Relaxed crystal structures

LuAgO2 (P63/mmc), relaxed in r2SCAN:
{"group": "P6_3/mmc", "cell": {"a": 3.4, "c": 12.466}, "sites": [["Lu", "2a", 0, 0, 0], ["Ag", "2c", "1/3", "2/3", 0.25], ["O", "4f", "1/3", "2/3", 0.0841]]}

LuVN2 (P63/mmc), relaxed in r2SCAN:
{"group": "P6_3/mmc", "cell": {"a": 3.058, "c": 10.502}, "sites": [["Lu", "2a", 0, 0, 0], ["V", "2c", "1/3", "2/3", 0.25], ["N", "4f", "1/3", "2/3", 0.6345]]}

LuAuO2 (P63/mmc), relaxed in r2SCAN:
{"group": "P6_3/mmc", "cell": {"a": 3.447, "c": 12.144}, "sites": [["Lu", "2a", 0, 0, 0], ["Au", "2c", "1/3", "2/3", 0.25], ["O", "4f", "1/3", "2/3", 0.0829]]}

LuTaN2 (P-6m2), relaxed in r2SCAN:
{"group": "P-6m2", "cell": {"a": 3.107, "c": 5.518}, "sites": [["Lu", "1a", 0, 0, 0], ["Ta", "1d", "1/3", "2/3", 0.5], ["N", "2i", "2/3", "1/3", 0.2635]]}
